Relaxed surfaces of AgTa5 (Cmmm)

Miller indices refer to the conventional cell with roughly a = 14.4 Å, b = 14.4 Å, c = 5.3 Å. A slab's termination, or an adsorbate's site, needn't be the most stable one. Unless it was free, the lattice is the bulk crystal's, which may come from another functional.

A (110) slab (5 Ag and 25 Ta atoms), relaxed in RPBE with the first 11 atoms held:
30
Lattice="5.3598 0 0 0 10.209 0 0 0 24.8173" pbc="T T F"
Ta 2.68 5.749 10.887
Ag 0 0.65 11.123
Ta 1.34 3.25 11.725
Ta 4.02 3.25 11.725
Ta 2.68 0.319 12.224
Ta 0 6.163 12.492
Ta 2.68 7.766 12.912
Ta 0 8.887 13.213
Ta 2.68 5.084 13.566
Ta 0 1.282 13.919
Ta 2.68 2.402 14.221
Ag 0 7.544 7.71
Ta 2.68 9.115 7.879
Ag 0 0.036 8.316
Ta 2.68 6.519 8.297
Ag 0 2.664 9.076
Ta 2.68 3.773 9.055
Ta 2.68 0.95 9.595
Ta 0 5.454 9.643
Ta 1.364 8.322 10.355
Ta 3.996 8.322 10.355
Ta 0 4.015 14.57
Ta 2.68 9.858 14.929
Ta 1.295 6.861 15.309
Ta 4.065 6.861 15.309
Ag 0 9.471 16.154
Ta 2.68 4.473 16.331
Ta 1.286 1.984 16.579
Ta 4.074 1.984 16.579
Ta 0 4.576 17.255

A (110) slab (5 Ag and 25 Ta atoms), relaxed in RPBE with the first 15 atoms held:
30
Lattice="5.3598 0 0 0 10.209 0 0 0 24.8173" pbc="T T F"
Ag 0 7.544 6.46
Ta 2.68 9.115 6.629
Ta 2.68 6.519 7.047
Ag 0 0.036 7.066
Ag 0 2.664 7.826
Ta 2.68 3.773 7.805
Ta 2.68 0.95 8.345
Ta 0 5.454 8.393
Ta 1.364 8.322 9.105
Ta 3.996 8.322 9.105
Ta 2.68 5.749 9.637
Ag 0 0.65 9.873
Ta 1.34 3.25 10.475
Ta 4.02 3.25 10.475
Ta 2.68 0.319 10.974
Ta 0 6.183 11.203
Ta 2.68 7.786 11.674
Ta 0 8.86 12.07
Ta 2.68 5.085 12.29
Ta 0 1.268 12.739
Ta 2.68 2.45 12.933
Ta 0 4.033 13.309
Ta 2.68 9.891 13.69
Ta 1.292 6.857 14.063
Ta 4.068 6.857 14.063
Ag 0 9.474 14.97
Ta 2.68 4.493 15.059
Ta 1.292 2.012 15.322
Ta 4.068 2.012 15.322
Ta 0 4.602 16

A (110) slab (5 Ag and 25 Ta atoms), relaxed in RPBE with the first 15 atoms held:
30
Lattice="5.3598 0 0 0 10.209 0 0 0 24.8173" pbc="T T F"
Ta 0 4.576 6.312
Ta 1.286 1.984 6.989
Ta 4.074 1.984 6.989
Ta 2.68 4.473 7.236
Ag 0 9.471 7.413
Ta 1.295 6.861 8.259
Ta 4.065 6.861 8.259
Ta 2.68 9.858 8.638
Ta 0 4.015 8.998
Ta 2.68 2.402 9.346
Ta 0 1.282 9.648
Ta 2.68 5.084 10.001
Ta 0 8.887 10.354
Ta 2.68 7.766 10.656
Ta 0 6.163 11.076
Ta 2.68 0.317 11.312
Ta 1.343 3.252 11.876
Ta 4.017 3.252 11.876
Ag 0 0.641 12.455
Ta 2.68 5.758 12.67
Ta 1.363 8.32 13.208
Ta 3.997 8.32 13.208
Ta 0 5.455 13.926
Ta 2.68 0.954 13.954
Ag 0 2.664 14.509
Ta 2.68 3.781 14.52
Ag 0 0.035 15.254
Ta 2.68 6.523 15.264
Ta 2.68 9.121 15.679
Ag 0 7.545 15.858

A (110) slab with O added as an adsorbate (10 Ag, 1 O and 50 Ta atoms), relaxed in RPBE with the first 30 atoms held:
61
Lattice="-10.7195 0 0 -5.3598 -10.209 0 0 0 24.8173" pbc="T T F"
Ag -10.72 -2.665 6.46
Ag -5.36 -2.665 6.46
Ta -8.04 -1.094 6.629
Ta -2.68 -1.094 6.629
Ta -8.04 -3.69 7.047
Ta -2.68 -3.69 7.047
Ag -10.72 -10.173 7.066
Ag -5.36 -10.173 7.066
Ag -10.72 -7.545 7.826
Ag -5.36 -7.545 7.826
Ta -13.399 -6.436 7.805
Ta -8.04 -6.436 7.805
Ta -13.399 -9.259 8.345
Ta -8.04 -9.259 8.345
Ta -10.72 -4.755 8.393
Ta -5.36 -4.755 8.393
Ta -9.356 -1.887 9.105
Ta -6.724 -1.887 9.105
Ta -3.996 -1.887 9.105
Ta -1.364 -1.887 9.105
Ta -8.04 -4.46 9.637
Ta -2.68 -4.46 9.637
Ag -10.72 -9.559 9.873
Ag -5.36 -9.559 9.873
Ta -12.059 -6.959 10.475
Ta -9.38 -6.959 10.475
Ta -6.7 -6.959 10.475
Ta -4.02 -6.959 10.475
Ta -13.399 -9.89 10.974
Ta -8.04 -9.89 10.974
Ta -10.719 -4.035 11.208
Ta -5.36 -4.017 11.198
Ta -8.043 -2.419 11.674
Ta -2.676 -2.419 11.674
Ta -5.36 -1.332 12.037
Ta -10.72 -1.356 12.073
Ta -13.387 -5.123 12.29
Ta -8.052 -5.123 12.29
Ta -5.36 -8.935 12.713
Ta -10.72 -8.952 12.791
Ta -13.405 -7.765 12.93
Ta -8.035 -7.765 12.93
Ta -5.36 -6.155 13.301
Ta -10.72 -6.188 13.376
Ta -8.04 -0.306 13.705
Ta -2.679 -0.306 13.705
Ta -12.011 -3.342 14.079
Ta -9.428 -3.342 14.079
Ta -6.654 -3.343 14.054
Ta -4.066 -3.343 14.054
Ta -13.403 -5.702 15.042
Ta -8.036 -5.702 15.042
Ag -10.72 -0.724 14.969
Ag -5.36 -0.735 14.966
Ta -14.804 -8.19 15.291
Ta -6.636 -8.191 15.29
Ta -12.094 -8.203 15.387
Ta -9.345 -8.203 15.388
Ta -5.36 -5.373 15.939
Ta -10.72 -5.591 16.098
O -10.72 -7.492 16.788

A (110) slab with O added as an adsorbate (10 Ag, 1 O and 50 Ta atoms), relaxed in RPBE with the first 30 atoms held:
61
Lattice="-10.7195 0 0 -5.3598 -10.209 0 0 0 24.8173" pbc="T T F"
Ta -10.72 -5.633 6.312
Ta -5.36 -5.633 6.312
Ta -14.794 -8.225 6.989
Ta -12.005 -8.225 6.989
Ta -9.434 -8.225 6.989
Ta -6.645 -8.225 6.989
Ta -13.399 -5.736 7.236
Ta -8.04 -5.736 7.236
Ag -10.72 -0.738 7.413
Ag -5.36 -0.738 7.413
Ta -12.014 -3.348 8.259
Ta -9.425 -3.348 8.259
Ta -6.655 -3.348 8.259
Ta -4.065 -3.348 8.259
Ta -8.04 -0.351 8.638
Ta -2.68 -0.351 8.638
Ta -10.72 -6.194 8.998
Ta -5.36 -6.194 8.998
Ta -13.399 -7.807 9.346
Ta -8.04 -7.807 9.346
Ta -10.72 -8.927 9.648
Ta -5.36 -8.927 9.648
Ta -13.399 -5.125 10.001
Ta -8.04 -5.125 10.001
Ta -10.72 -1.322 10.354
Ta -5.36 -1.322 10.354
Ta -8.04 -2.443 10.656
Ta -2.68 -2.443 10.656
Ta -10.72 -4.046 11.076
Ta -5.36 -4.046 11.076
Ta -13.403 -9.897 11.308
Ta -8.053 -9.894 11.311
Ta -12.065 -6.963 11.852
Ta -9.383 -6.962 11.875
Ta -4.013 -6.959 11.906
Ta -6.699 -6.94 11.885
Ag -5.366 -9.574 12.438
Ag -10.73 -9.577 12.461
Ta -2.644 -4.438 12.649
Ta -8.042 -4.449 12.662
Ta -9.364 -1.889 13.202
Ta -6.731 -1.908 13.207
Ta -3.995 -1.889 13.246
Ta -1.379 -1.86 13.213
Ta -13.454 -9.282 13.944
Ta -8.042 -9.23 13.937
Ta -10.718 -4.742 13.927
Ta -5.306 -4.803 14.03
Ag -5.462 -7.621 14.48
Ag -10.76 -7.528 14.486
Ta -13.415 -6.418 14.518
Ta -8.083 -6.405 14.526
Ta -8.058 -3.677 15.246
Ta -2.685 -3.642 15.25
Ag -5.387 -10.203 15.259
Ag -10.762 -10.113 15.265
O -3.901 -5.27 15.678
Ta -8.074 -1.074 15.687
Ta -2.742 -0.993 15.698
Ag -10.748 -2.669 15.863
Ag -5.435 -2.55 15.869
